Relaxed structures: P63/mmc V2AlC(0001) on F-43m AlSb(110)

15 cells of V2AlC(0001) on 4 of AlSb(110), with [11-20] along [1-10]; the film is strained by +0.9% and −1.1% in the plane and +0.1% along its normal. The learned potential PET-MAD placed the film on the substrate, for up to three pairs of terminations. DFT then relaxed up to 6 Å on each side of the interface, with the rest of the substrate held and the rest of the film rigid, and the same atoms of each slab alone.

The interface (74 Al, 30 C, 44 Sb and 60 V atoms), relaxed in r2SCAN+rVV10:
208
Lattice="-8.7189 0 0 -4.3594 -12.3304 0 0 0 50.4" pbc="T T F"
Sb -10.903 -10.596 7.556
Sb -6.543 -10.596 7.556
Sb -6.543 -4.431 7.556
Sb -2.184 -4.431 7.556
Al -8.726 -11.844 8.366
Al -4.366 -11.844 8.366
Al -8.726 -5.679 8.366
Al -4.366 -5.679 8.366
Al -10.896 -9.275 9.883
Al -6.537 -9.275 9.883
Al -6.537 -3.109 9.883
Al -2.177 -3.109 9.883
Sb -8.717 -7.724 10.022
Sb -4.357 -7.724 10.022
Sb -8.717 -1.559 10.022
Sb -4.357 -1.559 10.022
Sb -10.897 -10.76 12.136
Sb -6.538 -10.76 12.136
Sb -6.538 -4.595 12.136
Sb -2.178 -4.595 12.136
Al -8.72 -12.31 12.181
Al -4.36 -12.31 12.181
Al -8.72 -6.145 12.181
Al -4.36 -6.145 12.181
Al -10.899 -9.248 14.339
Al -6.539 -9.248 14.339
Sb -8.719 -7.707 14.339
Sb -4.359 -7.707 14.339
Al -6.539 -3.083 14.339
Al -2.18 -3.083 14.339
Sb -8.719 -1.541 14.339
Sb -4.359 -1.541 14.339
Sb -10.899 -10.789 16.518
Sb -6.539 -10.789 16.518
Al -8.719 -6.165 16.518
Al -4.359 -6.165 16.518
Sb -6.539 -4.624 16.518
Sb -2.18 -4.624 16.518
Al -4.359 0 16.518
Al 0 0 16.518
Al -10.899 -9.248 18.698
Al -6.539 -9.248 18.698
Sb -8.719 -7.707 18.698
Sb -4.359 -7.707 18.698
Al -6.539 -3.083 18.698
Al -2.18 -3.083 18.698
Sb -8.719 -1.541 18.698
Sb -4.359 -1.541 18.698
Sb -10.899 -10.789 20.878
Sb -6.539 -10.789 20.878
Al -8.719 -6.165 20.878
Al -4.359 -6.165 20.878
Sb -6.539 -4.624 20.878
Sb -2.18 -4.624 20.878
Al -4.359 0 20.878
Al 0 0 20.878
Al -10.899 -9.248 23.057
Al -6.539 -9.248 23.057
Sb -8.719 -7.707 23.057
Sb -4.359 -7.707 23.057
Al -6.539 -3.083 23.057
Al -2.18 -3.083 23.057
Sb -8.719 -1.541 23.057
Sb -4.359 -1.541 23.057
Sb -10.899 -10.935 25.123
Sb -6.54 -10.872 25.238
Al -8.691 -6.037 25.156
Al -4.389 -6.036 25.156
Sb -6.54 -4.498 25.314
Sb -2.18 -4.527 25.287
Al -8.718 -0.105 25.296
Al -4.361 -0.105 25.296
Al -10.903 -9.162 27.019
Sb -8.727 -7.689 27.2
Sb -4.361 -7.689 27.198
Al -6.544 -9.227 27.33
Al -2.178 -2.951 27.485
Sb -8.606 -1.538 27.596
Sb -4.471 -1.541 27.594
Al -6.54 -3.298 27.771
Sb -6.543 -10.594 29.642
Sb -10.899 -9.748 29.611
Al -12.733 -12.235 29.731
Al -9.05 -12.244 29.732
Al -9.151 -7.082 29.732
Al -3.937 -7.085 29.732
Sb -6.545 -5.38 29.676
Sb -2.183 -4.421 29.693
V -10.9 -11.34 31.732
V -10.901 -6.338 31.747
V -7.96 -11.322 31.849
V -5.121 -11.321 31.846
V -6.539 -8.854 31.804
V -9.438 -8.829 31.772
V -3.645 -8.829 31.777
V -2.185 -1.451 31.812
V -7.948 -6.362 31.859
V -5.137 -6.36 31.856
V -9.421 -3.895 31.853
V -6.539 -3.873 31.926
V -3.661 -3.892 31.858
V -7.997 -1.464 31.868
V -5.086 -1.465 31.871
C -10.901 -8.028 32.85
C -12.348 -10.498 32.876
C -9.454 -10.498 32.876
C -7.992 -8.03 32.91
C -5.088 -8.028 32.911
C -9.449 -5.561 32.906
C -3.636 -5.561 32.905
C -2.181 -3.097 32.914
C -6.543 -0.634 32.918
C -3.629 -0.641 32.938
C -0.737 -0.639 32.934
C -6.541 -10.474 32.962
C -6.542 -5.535 33.001
C -7.992 -3.095 32.987
C -5.088 -3.095 32.992
V -12.345 -12.128 34.045
V -9.457 -12.129 34.046
V -10.899 -9.689 34.023
V -8.013 -9.67 34.045
V -5.07 -9.67 34.047
V -9.466 -7.223 34.025
V -3.617 -7.222 34.027
V -6.541 -12.147 34.073
V -6.54 -7.23 34.065
V -8.013 -4.751 34.085
V -5.072 -4.752 34.087
V -2.182 -4.755 34.053
V -9.458 -2.278 34.069
V -6.542 -2.262 34.095
V -3.623 -2.278 34.074
Al -10.903 -11.333 36.216
Al -7.997 -11.333 36.216
Al -5.09 -11.333 36.216
Al -9.45 -8.867 36.216
Al -6.543 -8.867 36.216
Al -3.637 -8.867 36.216
Al -10.903 -6.401 36.216
Al -7.997 -6.401 36.216
Al -5.09 -6.401 36.216
Al -9.45 -3.935 36.216
Al -6.543 -3.935 36.216
Al -3.637 -3.935 36.216
Al -7.997 -1.469 36.216
Al -5.09 -1.469 36.216
Al -2.184 -1.469 36.216
V -12.355 -12.147 38.364
V -9.448 -12.147 38.364
V -6.542 -12.147 38.364
V -10.901 -9.681 38.364
V -7.995 -9.681 38.364
V -5.089 -9.681 38.364
V -9.448 -7.215 38.364
V -6.542 -7.215 38.364
V -3.636 -7.215 38.364
V -7.995 -4.749 38.364
V -5.089 -4.749 38.364
V -2.182 -4.749 38.364
V -9.448 -2.283 38.364
V -6.542 -2.283 38.364
V -3.636 -2.283 38.364
C -12.354 -10.5 39.499
C -9.448 -10.5 39.499
C -6.541 -10.5 39.499
C -10.901 -8.034 39.499
C -7.995 -8.034 39.499
C -5.088 -8.034 39.499
C -9.448 -5.568 39.499
C -6.541 -5.568 39.499
C -3.635 -5.568 39.499
C -7.994 -3.102 39.499
C -5.088 -3.102 39.499
C -2.182 -3.102 39.499
C -6.541 -0.635 39.499
C -3.635 -0.635 39.499
C -0.729 -0.635 39.499
V -10.9 -11.319 40.621
V -7.994 -11.319 40.621
V -5.087 -11.319 40.621
V -9.447 -8.853 40.621
V -6.541 -8.853 40.621
V -3.634 -8.853 40.621
V -10.9 -6.387 40.621
V -7.994 -6.387 40.621
V -5.087 -6.387 40.621
V -9.447 -3.921 40.621
V -6.541 -3.921 40.621
V -3.634 -3.921 40.621
V -7.994 -1.455 40.621
V -5.087 -1.455 40.621
V -2.181 -1.455 40.621
Al -12.35 -12.131 42.827
Al -9.444 -12.131 42.827
Al -6.538 -12.131 42.827
Al -10.897 -9.665 42.827
Al -7.991 -9.665 42.827
Al -5.085 -9.665 42.827
Al -9.444 -7.199 42.827
Al -6.538 -7.199 42.827
Al -3.631 -7.199 42.827
Al -7.991 -4.733 42.827
Al -5.085 -4.733 42.827
Al -2.178 -4.733 42.827
Al -9.444 -2.267 42.827
Al -6.538 -2.267 42.827
Al -3.631 -2.267 42.827

The strained slab of P63/mmc V2AlC(0001) alone (30 Al, 30 C and 60 V atoms), relaxed in r2SCAN+rVV10:
120
Lattice="-8.7189 0 0 -4.3594 -12.3304 0 0 0 24" pbc="T T F"
V -10.9 -11.286 6.508
V -7.993 -11.286 6.508
V -5.087 -11.286 6.508
V -9.447 -8.82 6.508
V -6.54 -8.82 6.508
V -3.634 -8.82 6.508
V -10.9 -6.354 6.508
V -7.993 -6.354 6.508
V -5.087 -6.354 6.508
V -9.447 -3.888 6.508
V -6.54 -3.888 6.508
V -3.634 -3.888 6.508
V -7.993 -1.422 6.508
V -5.087 -1.422 6.508
V -2.181 -1.422 6.508
C -12.356 -10.475 7.551
C -9.45 -10.475 7.551
C -6.543 -10.475 7.551
C -10.903 -8.009 7.551
C -7.997 -8.009 7.551
C -5.09 -8.009 7.551
C -9.45 -5.543 7.551
C -6.543 -5.543 7.551
C -3.637 -5.543 7.551
C -7.996 -3.077 7.551
C -5.09 -3.077 7.551
C -2.184 -3.077 7.551
C -6.543 -0.611 7.551
C -3.637 -0.611 7.551
C -0.731 -0.611 7.551
V -12.357 -12.124 8.704
V -9.451 -12.124 8.704
V -6.545 -12.124 8.704
V -10.904 -9.658 8.704
V -7.998 -9.658 8.704
V -5.091 -9.658 8.704
V -9.451 -7.192 8.704
V -6.545 -7.192 8.704
V -3.638 -7.192 8.704
V -7.998 -4.726 8.704
V -5.091 -4.726 8.704
V -2.185 -4.726 8.704
V -9.451 -2.26 8.704
V -6.545 -2.26 8.704
V -3.638 -2.26 8.704
Al -10.904 -11.312 10.872
Al -7.998 -11.312 10.872
Al -5.091 -11.312 10.872
Al -9.451 -8.846 10.872
Al -6.545 -8.846 10.872
Al -3.638 -8.846 10.872
Al -10.904 -6.38 10.872
Al -7.998 -6.38 10.872
Al -5.091 -6.38 10.872
Al -9.451 -3.914 10.872
Al -6.544 -3.914 10.872
Al -3.638 -3.914 10.872
Al -7.998 -1.448 10.872
Al -5.091 -1.448 10.872
Al -2.185 -1.448 10.872
V -12.356 -12.126 13.02
V -9.449 -12.126 13.02
V -6.543 -12.126 13.02
V -10.902 -9.66 13.02
V -7.996 -9.66 13.02
V -5.09 -9.66 13.02
V -9.449 -7.194 13.02
V -6.543 -7.194 13.02
V -3.637 -7.194 13.02
V -7.996 -4.728 13.02
V -5.09 -4.728 13.02
V -2.184 -4.728 13.02
V -9.449 -2.262 13.02
V -6.543 -2.262 13.02
V -3.637 -2.262 13.02
C -12.355 -10.479 14.155
C -9.449 -10.479 14.155
C -6.543 -10.479 14.155
C -10.902 -8.012 14.155
C -7.996 -8.012 14.155
C -5.089 -8.012 14.155
C -9.449 -5.546 14.155
C -6.543 -5.546 14.155
C -3.636 -5.546 14.155
C -7.996 -3.08 14.155
C -5.089 -3.08 14.155
C -2.183 -3.08 14.155
C -6.542 -0.614 14.155
C -3.636 -0.614 14.155
C -0.73 -0.614 14.155
V -10.901 -11.298 15.278
V -7.995 -11.298 15.278
V -5.089 -11.298 15.278
V -9.448 -8.832 15.278
V -6.542 -8.832 15.278
V -3.635 -8.832 15.278
V -10.901 -6.366 15.278
V -7.995 -6.366 15.278
V -5.089 -6.366 15.278
V -9.448 -3.9 15.278
V -6.542 -3.9 15.278
V -3.635 -3.9 15.278
V -7.995 -1.434 15.278
V -5.088 -1.434 15.278
V -2.182 -1.434 15.278
Al -12.351 -12.11 17.483
Al -9.445 -12.11 17.483
Al -6.539 -12.11 17.483
Al -10.898 -9.644 17.483
Al -7.992 -9.644 17.483
Al -5.086 -9.644 17.483
Al -9.445 -7.178 17.483
Al -6.539 -7.178 17.483
Al -3.633 -7.178 17.483
Al -7.992 -4.712 17.483
Al -5.086 -4.712 17.483
Al -2.179 -4.712 17.483
Al -9.445 -2.245 17.483
Al -6.539 -2.245 17.483
Al -3.633 -2.245 17.483
